Relaxed structures: CrSnO4

In CrSnO4, a fraction x of the Cr atoms was replaced by Ti. Every composition used one cell of 12 atoms with 2 of these sites, and the atoms and the lattice relaxed.

CrSnO4 (Cmmm), spin-polarized, relaxed in r2SCAN (our DFT code):
{"group": "Cmmm", "cell": {"a": 6.5, "b": 6.548, "c": 3.053}, "sites": [["Cr", "2a", 0, 0, 0], ["O", "4g", 0.2057, 0.5, 0], ["O", "4j", 0, 0.1817, 0.5], ["Sn", "2c", 0, 0.5, 0.5]]}

CrSnO4 (Cmmm), spin-polarized, relaxed in SOGGA (VASP):
{"group": "Cmmm", "cell": {"a": 6.49, "b": 6.522, "c": 3.051}, "sites": [["Cr", "2a", 0, 0, 0], ["O", "4g", 0.2072, 0.5, 0], ["O", "4j", 0, 0.1798, 0.5], ["Sn", "2c", 0, 0.5, 0.5]]}

CrSnO4 (Cmmm), spin-polarized, relaxed in HSE06 (our DFT code):
{"group": "Cmmm", "cell": {"a": 6.406, "b": 6.499, "c": 3.068}, "sites": [["Cr", "2a", 0, 0, 0], ["O", "4g", 0.2093, 0.5, 0], ["O", "4j", 0, 0.1842, 0.5], ["Sn", "2c", 0, 0.5, 0.5]]}

TiCrSn2O8 (Immm), spin-polarized, unstable to distortion according to a learned potential, relaxed in PBEsol (our DFT code):
{"group": "Immm", "cell": {"a": 6.143, "b": 6.538, "c": 6.581}, "sites": [["Cr", "2b", 0, 0.5, 0.5], ["O", "4g", 0, 0.2952, 0], ["O", "4h", 0, 0.2087, 0.5], ["O", "8m", 0.2466, 0.5, 0.3153], ["Sn", "4f", 0.249, 0.5, 0], ["Ti", "2a", 0, 0, 0]]}

TiCrSn2O8 (Immm), spin-polarized, unstable to distortion according to a learned potential, relaxed in SOGGA (VASP):
{"group": "Immm", "cell": {"a": 6.14, "b": 6.533, "c": 6.575}, "sites": [["Cr", "2b", 0, 0.5, 0.5], ["O", "4g", 0, 0.2951, 0], ["O", "4h", 0, 0.2087, 0.5], ["O", "8m", 0.2465, 0.5, 0.3153], ["Sn", "4f", 0.249, 0.5, 0], ["Ti", "2a", 0, 0, 0]]}

TiCrSn2O8 (Immm), spin-polarized, unstable to distortion according to a learned potential, relaxed in HSE06 (our DFT code):
{"group": "Immm", "cell": {"a": 6.129, "b": 6.505, "c": 6.565}, "sites": [["Cr", "2b", 0, 0.5, 0.5], ["O", "4g", 0, 0.2963, 0], ["O", "4h", 0, 0.2086, 0.5], ["O", "8m", 0.2471, 0.5, 0.3145], ["Sn", "4f", 0.2489, 0.5, 0], ["Ti", "2a", 0, 0, 0]]}

TiSnO4 (Cmmm), relaxed in SOGGA (VASP):
{"group": "Cmmm", "cell": {"a": 6.624, "b": 6.641, "c": 3.066}, "sites": [["O", "4g", 0.2042, 0.5, 0], ["O", "4j", 0, 0.1862, 0.5], ["Sn", "2c", 0, 0.5, 0.5], ["Ti", "2a", 0, 0, 0]]}
